Relaxed structures from a DFT study of an adlayer of CHC on Mo/N-terminated β-Mo2N(001)

They can include metastable forms and reference structures, such as a clean host or a free molecule. Learned potentials proposed many of the starting structures, and made any amorphous part.

A slab (C2HMo72N36), relaxed in rev-vdW-DF2 with the first 72 atoms held:
111
Lattice="12.0037 0 0 -3.0009 9.0027 0 0 0 27.5" pbc="T T F"
Mo 1.511 1.5 6
Mo 7.512 1.5 6
Mo -1.49 4.501 6
Mo 4.511 4.501 6
Mo 1.51 7.502 6
Mo 7.512 7.502 6
N 0.01 0 6.094
N 6.012 0 6.094
N 3.011 3.001 6.094
N 9.013 3.001 6.094
N 0.01 6.002 6.094
N 6.012 6.002 6.094
Mo 4.511 1.5 6.189
Mo 10.513 1.5 6.189
Mo 1.511 4.501 6.189
Mo 7.512 4.501 6.189
Mo -1.49 7.502 6.189
Mo 4.511 7.502 6.189
Mo 3.011 0 7.997
Mo 9.013 0 7.997
Mo 0.01 3.001 7.997
Mo 6.012 3.001 7.997
Mo 3.011 6.002 7.997
Mo 9.013 6.002 7.997
N 1.511 1.5 8.091
N 7.512 1.5 8.091
N -1.49 4.501 8.091
N 4.511 4.501 8.091
N 1.51 7.502 8.091
N 7.512 7.502 8.091
Mo 0.01 0 8.185
Mo 6.012 0 8.185
Mo 3.011 3.001 8.185
Mo 9.013 3.001 8.185
Mo 0.01 6.002 8.185
Mo 6.012 6.002 8.185
Mo 4.511 1.5 9.993
Mo 10.513 1.5 9.993
Mo 1.511 4.501 9.993
Mo 7.512 4.501 9.993
Mo -1.49 7.502 9.993
Mo 4.511 7.502 9.993
N 3.011 0 10.088
N 9.013 0 10.088
N 0.01 3.001 10.088
N 6.012 3.001 10.088
N 3.011 6.002 10.088
N 9.013 6.002 10.088
Mo 1.511 1.5 10.182
Mo 7.512 1.5 10.182
Mo -1.49 4.501 10.182
Mo 4.511 4.501 10.182
Mo 1.51 7.502 10.182
Mo 7.512 7.502 10.182
Mo 0.01 0 11.99
Mo 6.012 0 11.99
Mo 3.011 3.001 11.99
Mo 9.013 3.001 11.99
Mo 0.01 6.002 11.99
Mo 6.012 6.002 11.99
N 4.511 1.5 12.084
N 10.513 1.5 12.084
N 1.511 4.501 12.084
N 7.512 4.501 12.084
N -1.49 7.502 12.084
N 4.511 7.502 12.084
Mo 3.011 0 12.178
Mo 9.013 0 12.178
Mo 0.01 3.001 12.178
Mo 6.012 3.001 12.178
Mo 3.011 6.002 12.178
Mo 9.013 6.002 12.178
N 0.011 0.004 14.048
N 5.992 0.019 14.052
Mo 7.487 1.504 14.148
N 2.994 3.028 14.063
N 9.016 2.989 14.057
N 0.007 6.006 14.056
N 6.018 6 14.065
Mo 7.515 7.504 14.102
Mo 1.493 1.512 14.166
Mo 10.556 1.532 14.249
Mo -1.477 4.479 14.158
Mo 1.463 4.472 14.247
Mo 4.505 4.553 14.2
Mo 1.516 7.505 14.151
Mo 4.511 7.498 14.198
Mo 4.507 1.542 14.251
Mo 7.489 4.478 14.265
Mo -1.484 7.506 14.259
Mo 0.061 0.018 16.045
Mo 3.004 0.025 15.978
Mo 0.014 3.002 15.989
Mo 6.016 2.991 16.01
Mo 9.039 5.979 15.968
Mo 3.016 3.016 16.055
Mo 9.009 2.989 16.05
Mo -0.033 5.995 16.052
Mo 3.047 6.092 16.082
Mo 5.918 6.071 16.12
Mo 3.059 8.895 16.069
Mo 5.969 8.888 16.082
N 7.629 7.47 16.185
N 7.501 1.524 16.311
N -1.484 4.461 16.345
N 1.424 7.508 16.279
N 1.518 1.531 16.352
N 4.506 4.458 16.364
C 4.352 7.511 17.124
C 5.512 7.675 17.806
H 5.885 7.412 18.796

A slab (C2HMo72N36), relaxed in rev-vdW-DF2 with the first 72 atoms held:
111
Lattice="12.0037 0 0 -3.0009 9.0027 0 0 0 27.5" pbc="T T F"
Mo 1.511 1.5 6
Mo 7.512 1.5 6
Mo -1.49 4.501 6
Mo 4.511 4.501 6
Mo 1.51 7.502 6
Mo 7.512 7.502 6
N 0.01 0 6.094
N 6.012 0 6.094
N 3.011 3.001 6.094
N 9.013 3.001 6.094
N 0.01 6.002 6.094
N 6.012 6.002 6.094
Mo 4.511 1.5 6.189
Mo 10.513 1.5 6.189
Mo 1.511 4.501 6.189
Mo 7.512 4.501 6.189
Mo -1.49 7.502 6.189
Mo 4.511 7.502 6.189
Mo 3.011 0 7.997
Mo 9.013 0 7.997
Mo 0.01 3.001 7.997
Mo 6.012 3.001 7.997
Mo 3.011 6.002 7.997
Mo 9.013 6.002 7.997
N 1.511 1.5 8.091
N 7.512 1.5 8.091
N -1.49 4.501 8.091
N 4.511 4.501 8.091
N 1.51 7.502 8.091
N 7.512 7.502 8.091
Mo 0.01 0 8.185
Mo 6.012 0 8.185
Mo 3.011 3.001 8.185
Mo 9.013 3.001 8.185
Mo 0.01 6.002 8.185
Mo 6.012 6.002 8.185
Mo 4.511 1.5 9.993
Mo 10.513 1.5 9.993
Mo 1.511 4.501 9.993
Mo 7.512 4.501 9.993
Mo -1.49 7.502 9.993
Mo 4.511 7.502 9.993
N 3.011 0 10.088
N 9.013 0 10.088
N 0.01 3.001 10.088
N 6.012 3.001 10.088
N 3.011 6.002 10.088
N 9.013 6.002 10.088
Mo 1.511 1.5 10.182
Mo 7.512 1.5 10.182
Mo -1.49 4.501 10.182
Mo 4.511 4.501 10.182
Mo 1.51 7.502 10.182
Mo 7.512 7.502 10.182
Mo 0.01 0 11.99
Mo 6.012 0 11.99
Mo 3.011 3.001 11.99
Mo 9.013 3.001 11.99
Mo 0.01 6.002 11.99
Mo 6.012 6.002 11.99
N 4.511 1.5 12.084
N 10.513 1.5 12.084
N 1.511 4.501 12.084
N 7.512 4.501 12.084
N -1.49 7.502 12.084
N 4.511 7.502 12.084
Mo 3.011 0 12.178
Mo 9.013 0 12.178
Mo 0.01 3.001 12.178
Mo 6.012 3.001 12.178
Mo 3.011 6.002 12.178
Mo 9.013 6.002 12.178
N 0.01 6.006 14.048
N 5.994 0.027 14.063
N 3.007 3.005 14.056
N 9.018 3 14.065
Mo -1.487 4.503 14.102
N 5.992 6.021 14.052
Mo 7.487 7.506 14.148
N -2.989 8.991 14.057
Mo 1.524 1.478 14.158
Mo 4.464 1.472 14.247
Mo 7.506 1.552 14.2
Mo 4.517 4.503 14.151
Mo 7.511 4.497 14.198
Mo -1.447 7.534 14.249
Mo 1.493 7.514 14.166
Mo 10.489 1.477 14.265
Mo 1.516 4.505 14.259
Mo 4.507 7.544 14.251
Mo 3.015 0.002 15.989
Mo 0.036 2.978 15.968
Mo 0.061 6.02 16.045
Mo 3.004 6.027 15.978
Mo 6.016 8.994 16.011
Mo 6.017 0.014 16.055
Mo 2.968 2.994 16.052
Mo 6.048 3.091 16.082
Mo 8.92 3.071 16.12
Mo 6.059 5.894 16.069
Mo 8.969 5.888 16.081
Mo -2.994 8.991 16.05
N -1.374 4.47 16.186
N 1.517 1.46 16.345
N 4.424 4.507 16.279
N 7.5 7.526 16.311
N 7.507 1.457 16.363
N 1.518 7.533 16.352
C 7.353 4.51 17.125
C 8.514 4.677 17.807
H 8.889 4.413 18.796

A slab (C4H2Mo72N36), relaxed in rev-vdW-DF2 with the first 72 atoms held:
114
Lattice="12.0037 0 0 -3.0009 9.0027 0 0 0 27.5" pbc="T T F"
Mo 1.511 1.5 6
Mo 7.512 1.5 6
Mo -1.49 4.501 6
Mo 4.511 4.501 6
Mo 1.51 7.502 6
Mo 7.512 7.502 6
N 0.01 0 6.094
N 6.012 0 6.094
N 3.011 3.001 6.094
N 9.013 3.001 6.094
N 0.01 6.002 6.094
N 6.012 6.002 6.094
Mo 4.511 1.5 6.189
Mo 10.513 1.5 6.189
Mo 1.511 4.501 6.189
Mo 7.512 4.501 6.189
Mo -1.49 7.502 6.189
Mo 4.511 7.502 6.189
Mo 3.011 0 7.997
Mo 9.013 0 7.997
Mo 0.01 3.001 7.997
Mo 6.012 3.001 7.997
Mo 3.011 6.002 7.997
Mo 9.013 6.002 7.997
N 1.511 1.5 8.091
N 7.512 1.5 8.091
N -1.49 4.501 8.091
N 4.511 4.501 8.091
N 1.51 7.502 8.091
N 7.512 7.502 8.091
Mo 0.01 0 8.185
Mo 6.012 0 8.185
Mo 3.011 3.001 8.185
Mo 9.013 3.001 8.185
Mo 0.01 6.002 8.185
Mo 6.012 6.002 8.185
Mo 4.511 1.5 9.993
Mo 10.513 1.5 9.993
Mo 1.511 4.501 9.993
Mo 7.512 4.501 9.993
Mo -1.49 7.502 9.993
Mo 4.511 7.502 9.993
N 3.011 0 10.088
N 9.013 0 10.088
N 0.01 3.001 10.088
N 6.012 3.001 10.088
N 3.011 6.002 10.088
N 9.013 6.002 10.088
Mo 1.511 1.5 10.182
Mo 7.512 1.5 10.182
Mo -1.49 4.501 10.182
Mo 4.511 4.501 10.182
Mo 1.51 7.502 10.182
Mo 7.512 7.502 10.182
Mo 0.01 0 11.99
Mo 6.012 0 11.99
Mo 3.011 3.001 11.99
Mo 9.013 3.001 11.99
Mo 0.01 6.002 11.99
Mo 6.012 6.002 11.99
N 4.511 1.5 12.084
N 10.513 1.5 12.084
N 1.511 4.501 12.084
N 7.512 4.501 12.084
N -1.49 7.502 12.084
N 4.511 7.502 12.084
Mo 3.011 0 12.178
Mo 9.013 0 12.178
Mo 0.01 3.001 12.178
Mo 6.012 3.001 12.178
Mo 3.011 6.002 12.178
Mo 9.013 6.002 12.178
N 5.994 0.001 14.039
N 3.028 3 14.04
N 0.022 0.001 14.062
Mo 1.532 1.484 14.115
Mo 7.486 1.521 14.113
N 8.999 2.999 14.064
N 0.013 5.98 14.063
N 6.008 6.023 14.062
Mo 4.511 1.499 14.237
Mo 10.514 1.5 14.231
Mo 4.503 4.536 14.16
Mo 7.465 4.454 14.195
Mo 10.472 4.503 14.182
Mo -1.442 7.548 14.194
Mo 1.515 7.473 14.161
Mo 7.55 7.504 14.181
Mo 1.538 4.503 14.257
Mo 4.485 7.5 14.256
Mo 0.011 3.012 15.979
Mo 3.06 3.028 16.03
Mo 3.009 6.001 16.026
Mo 2.971 8.968 16.031
Mo 6.005 8.988 15.979
Mo 8.94 3.049 16.101
Mo 6.111 3.058 16.081
Mo -0.114 6.046 16.075
Mo 6.139 5.955 16.073
Mo -0.089 8.945 16.08
Mo -2.908 8.956 16.101
N 7.49 1.397 16.212
N 1.533 1.607 16.215
Mo 9.012 6.004 16.189
N -1.45 4.42 16.328
N 4.506 4.533 16.333
N 1.515 7.472 16.333
N 7.472 7.588 16.325
C 7.579 4.686 17.115
C -1.558 7.317 17.117
C 7.341 3.53 17.787
C -1.314 8.472 17.789
H 7.643 3.133 18.758
H -1.614 8.868 18.761

A slab (C4H2Mo72N36), relaxed in rev-vdW-DF2 with the first 72 atoms held:
114
Lattice="12.0037 0 0 -3.0009 9.0027 0 0 0 27.5" pbc="T T F"
Mo 1.511 1.5 6
Mo 7.512 1.5 6
Mo -1.49 4.501 6
Mo 4.511 4.501 6
Mo 1.51 7.502 6
Mo 7.512 7.502 6
N 0.01 0 6.094
N 6.012 0 6.094
N 3.011 3.001 6.094
N 9.013 3.001 6.094
N 0.01 6.002 6.094
N 6.012 6.002 6.094
Mo 4.511 1.5 6.189
Mo 10.513 1.5 6.189
Mo 1.511 4.501 6.189
Mo 7.512 4.501 6.189
Mo -1.49 7.502 6.189
Mo 4.511 7.502 6.189
Mo 3.011 0 7.997
Mo 9.013 0 7.997
Mo 0.01 3.001 7.997
Mo 6.012 3.001 7.997
Mo 3.011 6.002 7.997
Mo 9.013 6.002 7.997
N 1.511 1.5 8.091
N 7.512 1.5 8.091
N -1.49 4.501 8.091
N 4.511 4.501 8.091
N 1.51 7.502 8.091
N 7.512 7.502 8.091
Mo 0.01 0 8.185
Mo 6.012 0 8.185
Mo 3.011 3.001 8.185
Mo 9.013 3.001 8.185
Mo 0.01 6.002 8.185
Mo 6.012 6.002 8.185
Mo 4.511 1.5 9.993
Mo 10.513 1.5 9.993
Mo 1.511 4.501 9.993
Mo 7.512 4.501 9.993
Mo -1.49 7.502 9.993
Mo 4.511 7.502 9.993
N 3.011 0 10.088
N 9.013 0 10.088
N 0.01 3.001 10.088
N 6.012 3.001 10.088
N 3.011 6.002 10.088
N 9.013 6.002 10.088
Mo 1.511 1.5 10.182
Mo 7.512 1.5 10.182
Mo -1.49 4.501 10.182
Mo 4.511 4.501 10.182
Mo 1.51 7.502 10.182
Mo 7.512 7.502 10.182
Mo 0.01 0 11.99
Mo 6.012 0 11.99
Mo 3.011 3.001 11.99
Mo 9.013 3.001 11.99
Mo 0.01 6.002 11.99
Mo 6.012 6.002 11.99
N 4.511 1.5 12.084
N 10.513 1.5 12.084
N 1.511 4.501 12.084
N 7.512 4.501 12.084
N -1.49 7.502 12.084
N 4.511 7.502 12.084
Mo 3.011 0 12.178
Mo 9.013 0 12.178
Mo 0.01 3.001 12.178
Mo 6.012 3.001 12.178
Mo 3.011 6.002 12.178
Mo 9.013 6.002 12.178
N 0.014 0.007 14.056
N 6.016 0.007 14.056
N 3.021 2.999 14.065
N 9.023 2.999 14.065
Mo -1.497 4.518 14.099
Mo 4.505 4.519 14.099
N 0.002 6.015 14.059
N 6.004 6.015 14.058
Mo 4.415 1.425 14.235
Mo 10.417 1.425 14.235
Mo 1.53 1.51 14.176
Mo 7.532 1.511 14.176
Mo 1.536 4.523 14.19
Mo 7.538 4.522 14.19
Mo 1.484 7.494 14.163
Mo 7.485 7.494 14.162
Mo -1.415 7.556 14.25
Mo 4.587 7.556 14.25
Mo 3.007 0.014 16.001
Mo 9.009 0.014 16.002
Mo 0.014 3.038 16.015
Mo 6.016 3.037 16.015
Mo 2.991 5.971 16.005
Mo 8.992 5.972 16.004
Mo -2.997 8.997 16.034
Mo 3.004 8.997 16.034
Mo 2.835 3.097 16.106
Mo 8.837 3.097 16.106
Mo 0.223 5.912 16.103
Mo 6.224 5.912 16.103
N 4.48 4.511 16.169
N 10.481 4.512 16.169
N 1.491 1.418 16.336
N 7.493 1.417 16.336
N 1.508 7.578 16.318
N 7.509 7.578 16.317
C 1.031 4.074 17.341
C 7.034 4.074 17.341
C 1.997 4.949 17.702
C 8 4.949 17.702
H 2.256 5.179 18.746
H 8.259 5.18 18.745

A slab (C4H2Mo72N36), relaxed in rev-vdW-DF2 with the first 72 atoms held:
114
Lattice="12.0037 0 0 -3.0009 9.0027 0 0 0 27.5" pbc="T T F"
Mo 1.511 1.5 6
Mo 7.512 1.5 6
Mo -1.49 4.501 6
Mo 4.511 4.501 6
Mo 1.51 7.502 6
Mo 7.512 7.502 6
N 0.01 0 6.094
N 6.012 0 6.094
N 3.011 3.001 6.094
N 9.013 3.001 6.094
N 0.01 6.002 6.094
N 6.012 6.002 6.094
Mo 4.511 1.5 6.189
Mo 10.513 1.5 6.189
Mo 1.511 4.501 6.189
Mo 7.512 4.501 6.189
Mo -1.49 7.502 6.189
Mo 4.511 7.502 6.189
Mo 3.011 0 7.997
Mo 9.013 0 7.997
Mo 0.01 3.001 7.997
Mo 6.012 3.001 7.997
Mo 3.011 6.002 7.997
Mo 9.013 6.002 7.997
N 1.511 1.5 8.091
N 7.512 1.5 8.091
N -1.49 4.501 8.091
N 4.511 4.501 8.091
N 1.51 7.502 8.091
N 7.512 7.502 8.091
Mo 0.01 0 8.185
Mo 6.012 0 8.185
Mo 3.011 3.001 8.185
Mo 9.013 3.001 8.185
Mo 0.01 6.002 8.185
Mo 6.012 6.002 8.185
Mo 4.511 1.5 9.993
Mo 10.513 1.5 9.993
Mo 1.511 4.501 9.993
Mo 7.512 4.501 9.993
Mo -1.49 7.502 9.993
Mo 4.511 7.502 9.993
N 3.011 0 10.088
N 9.013 0 10.088
N 0.01 3.001 10.088
N 6.012 3.001 10.088
N 3.011 6.002 10.088
N 9.013 6.002 10.088
Mo 1.511 1.5 10.182
Mo 7.512 1.5 10.182
Mo -1.49 4.501 10.182
Mo 4.511 4.501 10.182
Mo 1.51 7.502 10.182
Mo 7.512 7.502 10.182
Mo 0.01 0 11.99
Mo 6.012 0 11.99
Mo 3.011 3.001 11.99
Mo 9.013 3.001 11.99
Mo 0.01 6.002 11.99
Mo 6.012 6.002 11.99
N 4.511 1.5 12.084
N 10.513 1.5 12.084
N 1.511 4.501 12.084
N 7.512 4.501 12.084
N -1.49 7.502 12.084
N 4.511 7.502 12.084
Mo 3.011 0 12.178
Mo 9.013 0 12.178
Mo 0.01 3.001 12.178
Mo 6.012 3.001 12.178
Mo 3.011 6.002 12.178
Mo 9.013 6.002 12.178
Mo 4.512 4.525 14.003
N -0.008 6.024 14.043
N -0.001 0.021 14.065
N 3.024 2.999 14.066
N 9.015 2.997 14.062
Mo -1.496 4.503 14.113
N 6.002 6.016 14.059
N 3.01 8.998 14.057
Mo 4.416 1.408 14.233
Mo 7.535 1.494 14.171
Mo 1.508 1.551 14.204
Mo 1.52 4.49 14.197
Mo 7.545 4.53 14.19
Mo 1.465 7.517 14.154
Mo 7.492 7.485 14.183
Mo -1.437 7.59 14.227
Mo 10.453 1.471 14.255
Mo 4.577 7.541 14.258
Mo 0.015 0.037 16.045
Mo 3.018 0 16.014
Mo 9.004 0.007 16.001
Mo 6.028 3.04 15.989
Mo 9 5.98 16.011
Mo 3.011 8.948 16.041
Mo 2.887 3.015 16.129
Mo 0.043 3.084 16.072
Mo 8.844 3.116 16.103
N 4.527 4.505 16.05
Mo 0.109 5.902 16.057
Mo 2.966 5.873 16.067
Mo 6.244 5.938 16.105
N 10.5 4.492 16.191
N 7.496 1.408 16.318
N 1.487 7.533 16.336
N 7.541 7.597 16.335
N 1.498 1.437 16.409
C 1.368 4.508 17.117
C 7.032 4.082 17.329
C 7.99 4.963 17.701
C 2.542 4.572 17.789
H 8.233 5.196 18.748
H 2.906 4.407 18.802

A slab (C4H2Mo72N36), relaxed in rev-vdW-DF2 with the first 72 atoms held:
114
Lattice="12.0037 0 0 -3.0009 9.0027 0 0 0 27.5" pbc="T T F"
Mo 1.511 1.5 6
Mo 7.512 1.5 6
Mo -1.49 4.501 6
Mo 4.511 4.501 6
Mo 1.51 7.502 6
Mo 7.512 7.502 6
N 0.01 0 6.094
N 6.012 0 6.094
N 3.011 3.001 6.094
N 9.013 3.001 6.094
N 0.01 6.002 6.094
N 6.012 6.002 6.094
Mo 4.511 1.5 6.189
Mo 10.513 1.5 6.189
Mo 1.511 4.501 6.189
Mo 7.512 4.501 6.189
Mo -1.49 7.502 6.189
Mo 4.511 7.502 6.189
Mo 3.011 0 7.997
Mo 9.013 0 7.997
Mo 0.01 3.001 7.997
Mo 6.012 3.001 7.997
Mo 3.011 6.002 7.997
Mo 9.013 6.002 7.997
N 1.511 1.5 8.091
N 7.512 1.5 8.091
N -1.49 4.501 8.091
N 4.511 4.501 8.091
N 1.51 7.502 8.091
N 7.512 7.502 8.091
Mo 0.01 0 8.185
Mo 6.012 0 8.185
Mo 3.011 3.001 8.185
Mo 9.013 3.001 8.185
Mo 0.01 6.002 8.185
Mo 6.012 6.002 8.185
Mo 4.511 1.5 9.993
Mo 10.513 1.5 9.993
Mo 1.511 4.501 9.993
Mo 7.512 4.501 9.993
Mo -1.49 7.502 9.993
Mo 4.511 7.502 9.993
N 3.011 0 10.088
N 9.013 0 10.088
N 0.01 3.001 10.088
N 6.012 3.001 10.088
N 3.011 6.002 10.088
N 9.013 6.002 10.088
Mo 1.511 1.5 10.182
Mo 7.512 1.5 10.182
Mo -1.49 4.501 10.182
Mo 4.511 4.501 10.182
Mo 1.51 7.502 10.182
Mo 7.512 7.502 10.182
Mo 0.01 0 11.99
Mo 6.012 0 11.99
Mo 3.011 3.001 11.99
Mo 9.013 3.001 11.99
Mo 0.01 6.002 11.99
Mo 6.012 6.002 11.99
N 4.511 1.5 12.084
N 10.513 1.5 12.084
N 1.511 4.501 12.084
N 7.512 4.501 12.084
N -1.49 7.502 12.084
N 4.511 7.502 12.084
Mo 3.011 0 12.178
Mo 9.013 0 12.178
Mo 0.01 3.001 12.178
Mo 6.012 3.001 12.178
Mo 3.011 6.002 12.178
Mo 9.013 6.002 12.178
N -0.001 0.015 14.05
Mo 1.519 1.52 14.114
N 3.017 3.004 14.052
N 8.988 3.026 14.058
Mo 4.487 4.507 14.147
Mo 10.468 4.532 14.147
N -0.006 6.003 14.058
N 5.992 6.027 14.053
N 3.01 8.999 14.05
Mo 7.541 1.484 14.157
Mo 10.467 1.456 14.191
Mo 1.563 4.545 14.19
Mo 7.513 4.544 14.242
Mo -1.522 7.52 14.244
Mo 1.504 7.481 14.15
Mo 4.523 7.522 14.24
Mo 7.498 7.568 14.202
Mo 4.503 1.486 14.253
Mo 6.031 2.998 15.969
Mo 6.053 6.039 16.04
Mo 9.011 6.031 16.007
Mo 0.023 8.947 15.989
Mo 2.973 8.987 16.041
Mo 9.04 0.075 16.074
Mo 11.92 0.116 16.15
Mo 9.056 2.877 16.074
Mo 2.996 3.103 16.087
Mo 0.066 5.861 16.065
Mo 2.959 5.902 16.089
N 1.632 1.438 16.188
Mo 0.014 2.943 16.2
N 7.445 1.472 16.309
N 4.639 4.511 16.262
N 10.412 4.552 16.286
N 1.511 7.481 16.33
N 7.509 7.515 16.387
C 10.397 1.612 17.101
C 1.347 4.425 17.1
C 2.459 4.718 17.817
C -0.486 1.515 17.862
H 2.862 4.393 18.778
H -0.273 1.485 18.931

A slab (C8H4Mo72N36), relaxed in rev-vdW-DF2 with the first 72 atoms held:
120
Lattice="12.0037 0 0 -3.0009 9.0027 0 0 0 27.5" pbc="T T F"
Mo 1.511 1.5 6
Mo 7.512 1.5 6
Mo -1.49 4.501 6
Mo 4.511 4.501 6
Mo 1.51 7.502 6
Mo 7.512 7.502 6
N 0.01 0 6.094
N 6.012 0 6.094
N 3.011 3.001 6.094
N 9.013 3.001 6.094
N 0.01 6.002 6.094
N 6.012 6.002 6.094
Mo 4.511 1.5 6.189
Mo 10.513 1.5 6.189
Mo 1.511 4.501 6.189
Mo 7.512 4.501 6.189
Mo -1.49 7.502 6.189
Mo 4.511 7.502 6.189
Mo 3.011 0 7.997
Mo 9.013 0 7.997
Mo 0.01 3.001 7.997
Mo 6.012 3.001 7.997
Mo 3.011 6.002 7.997
Mo 9.013 6.002 7.997
N 1.511 1.5 8.091
N 7.512 1.5 8.091
N -1.49 4.501 8.091
N 4.511 4.501 8.091
N 1.51 7.502 8.091
N 7.512 7.502 8.091
Mo 0.01 0 8.185
Mo 6.012 0 8.185
Mo 3.011 3.001 8.185
Mo 9.013 3.001 8.185
Mo 0.01 6.002 8.185
Mo 6.012 6.002 8.185
Mo 4.511 1.5 9.993
Mo 10.513 1.5 9.993
Mo 1.511 4.501 9.993
Mo 7.512 4.501 9.993
Mo -1.49 7.502 9.993
Mo 4.511 7.502 9.993
N 3.011 0 10.088
N 9.013 0 10.088
N 0.01 3.001 10.088
N 6.012 3.001 10.088
N 3.011 6.002 10.088
N 9.013 6.002 10.088
Mo 1.511 1.5 10.182
Mo 7.512 1.5 10.182
Mo -1.49 4.501 10.182
Mo 4.511 4.501 10.182
Mo 1.51 7.502 10.182
Mo 7.512 7.502 10.182
Mo 0.01 0 11.99
Mo 6.012 0 11.99
Mo 3.011 3.001 11.99
Mo 9.013 3.001 11.99
Mo 0.01 6.002 11.99
Mo 6.012 6.002 11.99
N 4.511 1.5 12.084
N 10.513 1.5 12.084
N 1.511 4.501 12.084
N 7.512 4.501 12.084
N -1.49 7.502 12.084
N 4.511 7.502 12.084
Mo 3.011 0 12.178
Mo 9.013 0 12.178
Mo 0.01 3.001 12.178
Mo 6.012 3.001 12.178
Mo 3.011 6.002 12.178
Mo 9.013 6.002 12.178
Mo 1.536 1.527 13.94
N 3.028 8.987 14.045
N 0.021 0.031 14.111
Mo 7.543 1.461 14.145
N 3.029 3.003 14.06
N 8.987 3.029 14.051
N 0.007 6.004 14.072
N 6.022 6.022 14.053
Mo 10.475 1.467 14.179
Mo 4.586 1.577 14.173
Mo 4.516 4.472 14.157
Mo 1.597 4.56 14.191
Mo 7.557 4.581 14.225
Mo 10.44 4.555 14.171
Mo -1.557 7.451 14.207
Mo 1.538 7.478 14.15
Mo 4.541 7.532 14.202
Mo 7.538 7.564 14.226
Mo 5.801 0.034 16.05
N 1.58 1.565 15.965
Mo 6.037 6.103 16.037
Mo 3.067 0.054 16.098
Mo 9.061 0.074 16.097
Mo -0.02 2.873 16.104
Mo 5.933 2.932 16.085
Mo 9.073 2.869 16.066
Mo -0.003 5.775 16.084
Mo 2.946 5.893 16.086
Mo 8.95 5.938 16.094
Mo 11.947 0.015 16.216
Mo 3.142 3.077 16.19
N 4.679 4.634 16.239
N 7.474 1.449 16.272
N 1.51 7.408 16.31
N 10.38 4.471 16.352
C -1.465 7.442 16.454
N 7.484 7.495 16.455
C 1.37 4.416 16.916
C 4.44 1.397 17.101
C 10.405 1.538 17.086
C -1.374 8.321 17.549
C -0.434 1.603 17.799
C 4.748 2.491 17.838
C 2.444 4.591 17.753
H -1.421 8.079 18.615
H -0.166 1.464 18.846
H 2.551 4.479 18.832
H 4.56 2.801 18.865

A slab (C8H4Mo72N36), relaxed in rev-vdW-DF2 with the first 72 atoms held:
120
Lattice="12.0037 0 0 -3.0009 9.0027 0 0 0 27.5" pbc="T T F"
Mo 1.511 1.5 6
Mo 7.512 1.5 6
Mo -1.49 4.501 6
Mo 4.511 4.501 6
Mo 1.51 7.502 6
Mo 7.512 7.502 6
N 0.01 0 6.094
N 6.012 0 6.094
N 3.011 3.001 6.094
N 9.013 3.001 6.094
N 0.01 6.002 6.094
N 6.012 6.002 6.094
Mo 4.511 1.5 6.189
Mo 10.513 1.5 6.189
Mo 1.511 4.501 6.189
Mo 7.512 4.501 6.189
Mo -1.49 7.502 6.189
Mo 4.511 7.502 6.189
Mo 3.011 0 7.997
Mo 9.013 0 7.997
Mo 0.01 3.001 7.997
Mo 6.012 3.001 7.997
Mo 3.011 6.002 7.997
Mo 9.013 6.002 7.997
N 1.511 1.5 8.091
N 7.512 1.5 8.091
N -1.49 4.501 8.091
N 4.511 4.501 8.091
N 1.51 7.502 8.091
N 7.512 7.502 8.091
Mo 0.01 0 8.185
Mo 6.012 0 8.185
Mo 3.011 3.001 8.185
Mo 9.013 3.001 8.185
Mo 0.01 6.002 8.185
Mo 6.012 6.002 8.185
Mo 4.511 1.5 9.993
Mo 10.513 1.5 9.993
Mo 1.511 4.501 9.993
Mo 7.512 4.501 9.993
Mo -1.49 7.502 9.993
Mo 4.511 7.502 9.993
N 3.011 0 10.088
N 9.013 0 10.088
N 0.01 3.001 10.088
N 6.012 3.001 10.088
N 3.011 6.002 10.088
N 9.013 6.002 10.088
Mo 1.511 1.5 10.182
Mo 7.512 1.5 10.182
Mo -1.49 4.501 10.182
Mo 4.511 4.501 10.182
Mo 1.51 7.502 10.182
Mo 7.512 7.502 10.182
Mo 0.01 0 11.99
Mo 6.012 0 11.99
Mo 3.011 3.001 11.99
Mo 9.013 3.001 11.99
Mo 0.01 6.002 11.99
Mo 6.012 6.002 11.99
N 4.511 1.5 12.084
N 10.513 1.5 12.084
N 1.511 4.501 12.084
N 7.512 4.501 12.084
N -1.49 7.502 12.084
N 4.511 7.502 12.084
Mo 3.011 0 12.178
Mo 9.013 0 12.178
Mo 0.01 3.001 12.178
Mo 6.012 3.001 12.178
Mo 3.011 6.002 12.178
Mo 9.013 6.002 12.178
N 11.995 0.022 14.014
N 6.03 0.008 14.066
Mo 1.507 1.526 14.1
N 3.021 2.999 14.083
N 9.024 3.014 14.056
N 0.032 6.02 14.067
N 6.03 6.004 14.055
Mo 4.586 1.536 14.213
Mo 7.495 1.513 14.167
Mo 10.581 1.554 14.246
Mo -1.466 4.505 14.174
Mo 1.465 4.484 14.197
Mo 4.526 4.494 14.172
Mo 7.54 4.555 14.21
Mo -1.505 7.516 14.183
Mo 1.524 7.492 14.18
Mo 7.556 7.514 14.168
Mo 4.581 7.555 14.17
Mo 8.927 2.997 16.041
Mo -0.087 2.896 16.06
Mo 5.965 2.966 16.125
Mo -0.233 6.044 16.121
Mo 9.036 6.002 16.06
Mo 5.975 6.2 16.091
Mo 3.065 8.792 16.103
Mo -2.829 8.941 16.144
Mo -0.172 8.892 16.147
Mo 5.953 8.937 16.112
N 1.53 1.619 16.17
Mo 3.208 3.191 16.196
Mo 3.054 6.043 16.196
N 10.412 4.411 16.341
N 4.733 4.633 16.275
N 1.446 7.444 16.319
N 7.614 7.551 16.278
N 7.513 1.483 16.352
C 1.398 4.511 16.401
C 4.466 1.351 16.451
C -1.416 7.331 17.199
C 4.385 7.534 17.196
C 4.597 2.198 17.581
C 2.194 4.608 17.566
C 5.507 7.81 17.888
C -1.646 8.464 17.911
H 4.521 1.909 18.632
H 1.879 4.534 18.61
H 5.947 7.49 18.833
H -1.545 8.704 18.971
